Relaxed structures from a DFT study of a free-standing (01-11) film of 6 cation layers cut from hexagonal (P-3m1) La2O3; indexed on a 3.9 × 3.9 × 6.1 Å cell, 2×1 cell, with 1 H2O taken up on each face per 55 Å² cell

They can include metastable forms, forms that only their symmetry keeps from distorting, and reference structures, such as a clean host or a free molecule. Many lattices were held, and may come from another functional. Learned potentials proposed many of the starting structures, and made any amorphous part.

A film (4 H, 24 La and 38 O atoms), relaxed in r2SCAN+rVV10:
66
Lattice="7.8549 0 0 1.9637 6.9654 0 0 0 34.1" pbc="T T F"
H 8.137 3.392 7.012
O 8.232 3.201 7.946
O 7.843 6.888 8.672
O 2.004 0.029 8.824
H 1.796 3.107 8.844
La 7.818 1.039 9.233
La 4.007 1.121 9.422
O 2.29 3.048 9.699
La 7.793 4.861 9.787
O 5.676 3.118 9.877
La 4.002 4.951 9.973
O 1.896 5.89 10.532
O 5.98 6.022 10.615
O 7.887 1.65 11.518
O 3.903 1.628 11.728
La 1.944 2.78 12.341
La 5.915 2.795 12.299
O 3.933 4.713 12.488
O 7.869 4.608 12.595
La 1.953 6.488 12.792
La 5.898 6.518 12.909
O 1.919 0.662 13.539
O 5.934 0.662 13.526
O 1.98 3.345 14.615
O 5.878 3.37 14.636
La 3.921 4.477 15.317
La 7.864 4.475 15.298
O 1.958 6.303 15.614
O 5.896 6.347 15.57
La 1.956 1.21 15.829
La 5.9 1.231 15.825
O 3.917 2.35 16.495
O 7.867 2.358 16.483
O 3.939 4.994 17.604
O 7.844 4.987 17.616
La 1.956 6.113 18.273
La 5.9 6.135 18.27
O 1.96 0.997 18.528
O 5.898 1.042 18.484
La 3.934 2.867 18.781
La 7.846 2.87 18.801
O 1.979 3.974 19.463
O 5.876 4 19.484
O 1.923 6.683 20.573
O 5.937 6.683 20.559
La 1.958 0.827 21.19
La 5.903 0.857 21.307
O 7.842 2.737 21.503
O 3.923 2.632 21.612
La 1.942 4.549 21.8
La 5.912 4.565 21.758
O 3.953 5.717 22.371
O 7.824 5.695 22.581
O 1.876 1.323 23.484
O 5.959 1.455 23.567
La 3.854 2.394 24.126
O 2.181 4.226 24.222
La 7.918 2.484 24.312
O 5.568 4.297 24.401
La 3.849 6.224 24.677
La 7.892 6.306 24.866
O 3.888 0.352 25.275
H 6.062 4.238 25.256
O 7.868 0.456 25.427
O 7.48 4.144 26.153
H 7.567 3.951 27.088

A film (4 H, 24 La and 38 O atoms), relaxed in r2SCAN+rVV10:
66
Lattice="7.8549 0 0 1.9637 6.9654 0 0 0 34.1" pbc="T T F"
H 3.609 3.509 7.019
O 3.535 3.313 7.954
O 7.828 6.931 8.725
O 1.98 0.017 8.754
H 2.143 3.145 8.849
La 3.977 1.145 9.254
La 7.81 1.052 9.39
O 1.653 3.015 9.701
La 3.99 4.943 9.812
O 6.086 3.09 9.864
La 7.777 4.899 9.929
O 1.98 5.915 10.554
O 5.872 6.02 10.566
O 3.887 1.698 11.563
O 7.884 1.575 11.677
La 1.954 2.788 12.335
La 5.89 2.781 12.283
O 7.834 4.656 12.477
O 3.941 4.675 12.562
La 5.874 6.517 12.836
La 1.975 6.477 12.853
O 5.876 0.64 13.515
O 1.975 0.677 13.541
O 1.952 3.369 14.606
O 5.901 3.351 14.625
La 3.938 4.472 15.29
La 7.841 4.48 15.31
O 1.961 6.335 15.582
O 5.89 6.31 15.586
La 1.954 1.219 15.825
La 5.899 1.221 15.811
O 3.92 2.348 16.474
O 7.861 2.359 16.485
O 3.929 4.989 17.593
O 7.849 4.988 17.608
La 1.96 6.111 18.268
La 5.892 6.132 18.256
O 1.962 0.993 18.515
O 5.893 1.041 18.48
La 3.934 2.865 18.765
La 7.844 2.866 18.798
O 1.978 3.969 19.456
O 5.873 3.998 19.472
O 1.924 6.68 20.562
O 5.933 6.68 20.551
La 1.958 0.825 21.184
La 5.9 0.852 21.295
O 7.84 2.732 21.494
O 3.922 2.627 21.607
La 5.91 4.562 21.748
La 1.942 4.545 21.792
O 3.951 5.714 22.363
O 7.823 5.691 22.569
O 1.875 1.318 23.478
O 5.959 1.447 23.558
La 3.854 2.388 24.118
O 2.178 4.222 24.212
La 7.915 2.477 24.305
O 5.568 4.291 24.387
La 3.849 6.218 24.67
La 7.893 6.299 24.855
H 6.063 4.233 25.242
O 3.889 0.344 25.267
O 7.867 0.45 25.42
O 7.473 4.137 26.145
H 7.551 3.944 27.081

A film (4 H, 24 La and 38 O atoms), relaxed in r2SCAN+rVV10:
66
Lattice="7.8549 0 0 1.9637 6.9654 0 0 0 33.7" pbc="T T F"
H 7.842 6.732 7.021
H 6.924 3.345 7.102
O 7.804 3.322 7.493
O 5.918 0.004 7.953
O 2.025 0.069 8.363
La 8.018 1.225 8.831
La 3.914 1.241 9.063
La 7.872 4.79 9.429
O 2.172 3.005 9.481
O 5.577 3.098 9.484
La 3.952 4.931 9.526
O 1.876 6.015 10.032
O 6.027 6.038 10.106
O 7.859 1.66 11.133
O 3.925 1.566 11.362
La 1.961 2.766 11.914
La 5.895 2.774 11.895
O 3.923 4.716 11.987
O 7.889 4.629 12.079
La 1.95 6.49 12.345
La 5.91 6.466 12.455
O 1.925 0.608 13.133
O 5.934 0.632 13.127
O 1.984 3.371 14.217
O 5.882 3.401 14.199
La 3.92 4.501 14.92
La 7.874 4.491 14.905
O 1.956 6.304 15.236
O 5.907 6.348 15.185
La 1.964 1.221 15.406
La 5.901 1.237 15.411
O 3.926 2.365 16.076
O 7.867 2.368 16.064
O 3.942 4.992 17.199
O 7.848 4.981 17.21
La 1.96 6.116 17.863
La 5.903 6.137 17.859
O 1.965 0.998 18.108
O 5.9 1.04 18.065
La 3.938 2.865 18.369
La 7.851 2.867 18.389
O 1.983 3.971 19.055
O 5.88 3.996 19.075
O 1.926 6.686 20.164
O 5.94 6.687 20.15
La 1.961 0.83 20.783
La 5.907 0.858 20.898
O 7.846 2.736 21.095
O 3.926 2.633 21.206
La 5.915 4.566 21.347
La 1.946 4.55 21.39
O 3.956 5.719 21.96
O 7.828 5.696 22.17
O 1.88 1.323 23.075
O 5.963 1.454 23.158
La 3.858 2.394 23.717
O 2.182 4.227 23.812
La 7.92 2.484 23.903
O 5.571 4.297 23.988
La 3.853 6.224 24.267
La 7.897 6.305 24.455
H 6.066 4.239 24.843
O 3.892 0.35 24.864
O 7.871 0.456 25.017
O 7.478 4.143 25.744
H 7.557 3.949 26.679
